Relaxed crystal structures

BaLa2FeS5 (I4/mcm), relaxed in r2SCAN:
{"group": "I4/mcm", "cell": {"a": 8.011, "c": 13.514}, "sites": [["Ba", "4a", 0, 0, 0.25], ["La", "8h", 0.1625, 0.6625, 0], ["Fe", "4b", 0, 0.5, 0.25], ["S", "4c", 0, 0, 0], ["S", "16l", 0.1487, 0.6487, 0.3624]]}

Ba2ZrTcO6 (I4/mcm), relaxed in r2SCAN:
{"group": "I4/mcm", "cell": {"a": 5.817, "c": 16.542}, "sites": [["Ba", "8g", 0, 0.5, 0.1293], ["Zr", "4c", 0, 0, 0], ["Tc", "4a", 0, 0, 0.25], ["O", "8h", 0.2266, 0.7266, 0], ["O", "8e", 0.25, 0.25, 0.25], ["O", "8f", 0, 0, 0.1282]]}

BaSrTc2O6 (P4/mmm), relaxed in r2SCAN:
{"group": "P4/mmm", "cell": {"a": 3.998, "c": 7.988}, "sites": [["Ba", "1a", 0, 0, 0], ["Sr", "1b", 0, 0, 0.5], ["Tc", "2h", 0.5, 0.5, 0.2535], ["O", "1c", 0.5, 0.5, 0], ["O", "1d", 0.5, 0.5, 0.5], ["O", "4i", 0, 0.5, 0.258]]}

BaCaTc2O6 (I4/mcm), relaxed in r2SCAN:
{"group": "I4/mcm", "cell": {"a": 5.598, "c": 15.959}, "sites": [["Ba", "4d", 0, 0.5, 0], ["Ca", "4b", 0, 0.5, 0.25], ["Tc", "8f", 0, 0, 0.1285], ["O", "4c", 0, 0, 0], ["O", "4a", 0, 0, 0.25], ["O", "16l", 0.2137, 0.7137, 0.133]]}

Ba2HfTcO6 (P4/mmm), relaxed in r2SCAN:
{"group": "P4/mmm", "cell": {"a": 4.106, "c": 8.227}, "sites": [["Ba", "2g", 0, 0, 0.2567], ["Hf", "1c", 0.5, 0.5, 0], ["Tc", "1d", 0.5, 0.5, 0.5], ["O", "2e", 0, 0.5, 0.5], ["O", "2f", 0, 0.5, 0], ["O", "2h", 0.5, 0.5, 0.255]]}

Ba2ZrReO6 (I4/mcm), relaxed in r2SCAN:
{"group": "I4/mcm", "cell": {"a": 5.811, "c": 16.59}, "sites": [["Ba", "8g", 0, 0.5, 0.1286], ["Zr", "4c", 0, 0, 0], ["Re", "4a", 0, 0, 0.25], ["O", "8h", 0.2245, 0.7245, 0], ["O", "8e", 0.25, 0.25, 0.25], ["O", "8f", 0, 0, 0.1278]]}
